Relaxed point defects in MgHg4S5 (I-4m2)

Each is one defect in a periodic cell, named by the atoms that it adds and removes. Nearby atoms may have rearranged, and its site needn't be the most stable one. Unless it was free, the lattice is the bulk crystal's, which may come from another functional.

One interstitial Zn atom (Hg36Mg9S45Zn, charge +2), relaxed in r2SCAN+rVV10:
91
Lattice="12.4305 0 0 0 12.4305 0 6.2153 6.2153 14.5235" pbc="T T T"
S 4.139 10.363 1.243
S 4.135 2.087 1.288
S 8.263 2.096 1.289
S 12.432 2.099 1.291
S 4.139 6.21 1.289
S 8.274 6.201 1.291
S 12.436 6.202 1.289
S 8.362 10.364 1.275
S 12.35 10.366 1.266
Hg 10.344 2.147 2.731
Hg 10.356 6.167 2.739
Hg 2.076 2.14 2.771
Hg 6.189 2.138 2.776
Hg 2.079 6.186 2.773
Hg 6.198 6.181 2.774
Hg 6.017 10.375 2.946
Hg 2.291 10.373 2.972
Hg 10.383 10.37 3.142
S 2.067 4.159 4.298
S 6.214 4.158 4.301
S 10.352 4.152 4.281
S 10.363 8.199 4.301
S 2.05 8.262 4.274
S 6.234 8.265 4.266
S 2.048 12.487 4.269
S 6.228 12.482 4.267
S 10.355 12.544 4.297
Hg 4.141 4.146 5.766
Hg 8.293 4.147 5.767
Hg 12.418 4.147 5.756
Hg 4.149 8.286 5.765
Hg 8.286 8.29 5.797
Hg 12.434 8.282 5.813
Hg 4.141 12.438 5.765
Hg 8.282 12.432 5.794
Hg 12.429 12.446 5.799
S 8.292 14.511 7.248
S 4.138 6.221 7.253
S 8.29 6.213 7.252
S 12.414 6.205 7.257
S 4.141 10.364 7.254
S 8.282 10.363 7.256
S 12.43 10.369 7.251
S 4.133 14.505 7.253
S 12.408 14.52 7.253
Hg 6.215 6.232 8.706
Hg 10.349 6.218 8.747
Hg 14.492 6.228 8.705
Hg 6.215 10.369 8.744
Hg 10.357 10.377 8.738
Hg 14.494 10.374 8.741
Hg 6.215 14.508 8.698
Hg 10.346 14.525 8.749
Hg 14.483 14.509 8.701
S 6.262 8.277 10.24
S 10.369 8.3 10.205
S 14.466 8.279 10.235
S 10.364 12.443 10.21
S 6.26 12.459 10.236
S 14.471 12.46 10.238
S 6.318 16.581 10.204
S 10.355 16.584 10.228
S 14.394 16.582 10.206
Hg 16.572 16.572 11.351
Hg 16.579 8.502 11.544
Hg 16.584 12.229 11.546
Hg 8.353 8.313 11.732
Hg 12.392 8.304 11.736
Hg 8.344 12.426 11.734
Hg 12.392 12.42 11.734
Hg 8.344 16.585 11.776
Hg 12.365 16.574 11.775
S 16.565 6.141 13.231
S 8.298 6.238 13.217
S 12.404 6.23 13.218
S 8.289 10.368 13.219
S 12.412 10.364 13.22
S 8.3 14.5 13.217
S 12.406 14.495 13.22
S 16.566 14.585 13.234
S 16.565 10.365 13.26
Mg 6.263 6.285 14.511
Mg 10.35 6.252 14.516
Mg 14.436 6.277 14.517
Mg 6.237 10.364 14.512
Mg 10.35 10.363 14.515
Mg 14.462 10.364 14.515
Mg 6.267 14.448 14.514
Mg 14.438 14.449 14.519
Mg 10.351 14.474 14.516
Zn 16.567 16.58 14.511

One interstitial Zn atom (Hg36Mg9S45Zn), relaxed in r2SCAN+rVV10:
91
Lattice="12.4305 0 0 0 12.4305 0 6.2153 6.2153 14.5235" pbc="T T T"
Mg 0.003 0.009 -0.001
Mg 8.303 0.013 0.002
Mg 0.002 4.147 0.001
Mg 8.3 4.148 0.003
Mg 0.004 8.291 0.003
Mg 8.288 8.294 0.001
S 4.146 2.074 1.273
S 8.286 2.08 1.287
S 12.429 2.077 1.282
S 4.13 6.215 1.268
S 8.285 6.223 1.28
S 12.413 6.22 1.281
S 4.131 10.361 1.271
S 8.283 10.368 1.278
S 12.422 10.366 1.278
Hg 2.052 6.155 2.75
Hg 6.206 6.154 2.742
Hg 6.208 10.439 2.745
Hg 2.072 2.071 2.766
Hg 6.209 2.084 2.776
Hg 10.358 2.076 2.782
Hg 10.344 6.212 2.788
Hg 2.057 10.416 2.759
Hg 10.352 10.376 2.773
S 2.146 8.285 4.203
S 6.078 8.295 4.177
S 2.077 4.132 4.274
S 6.219 4.145 4.283
S 10.363 4.147 4.276
S 10.339 8.301 4.27
S 2.073 12.445 4.277
S 10.357 12.439 4.274
S 6.213 12.452 4.279
Hg 8.07 8.309 5.6
Hg 12.585 8.271 5.645
Hg 4.142 4.135 5.764
Hg 12.434 4.132 5.764
Hg 8.296 4.164 5.768
Hg 4.141 12.44 5.766
Hg 8.289 12.44 5.767
Hg 12.427 12.421 5.761
Hg 4.118 8.286 5.858
Zn 10.321 8.273 7.214
S 8.286 10.353 7.249
S 4.159 6.195 7.269
S 12.443 6.205 7.266
S 8.318 6.254 7.253
S 12.425 10.348 7.258
S 4.141 10.38 7.268
S 4.144 14.504 7.261
S 8.268 14.515 7.255
S 12.451 14.493 7.256
Hg 10.358 14.489 8.674
Hg 6.24 6.223 8.755
Hg 14.517 6.214 8.764
Hg 6.214 10.36 8.76
Hg 14.495 10.356 8.763
Hg 6.206 14.503 8.758
Hg 14.512 14.499 8.758
Hg 10.386 6.059 8.897
Hg 10.36 10.48 8.882
S 6.219 8.29 10.247
S 14.511 8.286 10.249
S 6.206 12.436 10.246
S 14.516 12.432 10.246
S 6.218 16.578 10.24
S 14.523 16.569 10.246
S 10.373 8.274 10.282
S 10.357 12.496 10.303
S 10.367 16.477 10.315
Hg 8.277 8.272 11.746
Hg 16.579 8.284 11.742
Hg 16.587 16.566 11.747
Hg 12.457 8.279 11.761
Hg 8.234 12.411 11.765
Hg 12.48 12.417 11.758
Hg 16.574 12.43 11.754
Hg 8.24 16.568 11.769
Hg 12.495 16.57 11.766
S 8.292 6.209 13.245
S 12.445 6.206 13.249
S 16.583 6.213 13.236
S 8.289 10.347 13.243
S 12.443 10.356 13.247
S 16.581 10.357 13.24
S 8.288 14.492 13.245
S 12.433 14.494 13.244
S 16.578 14.502 13.249
Mg 10.366 6.217 14.519
Mg 10.364 10.359 14.514
Mg 10.361 14.503 14.52
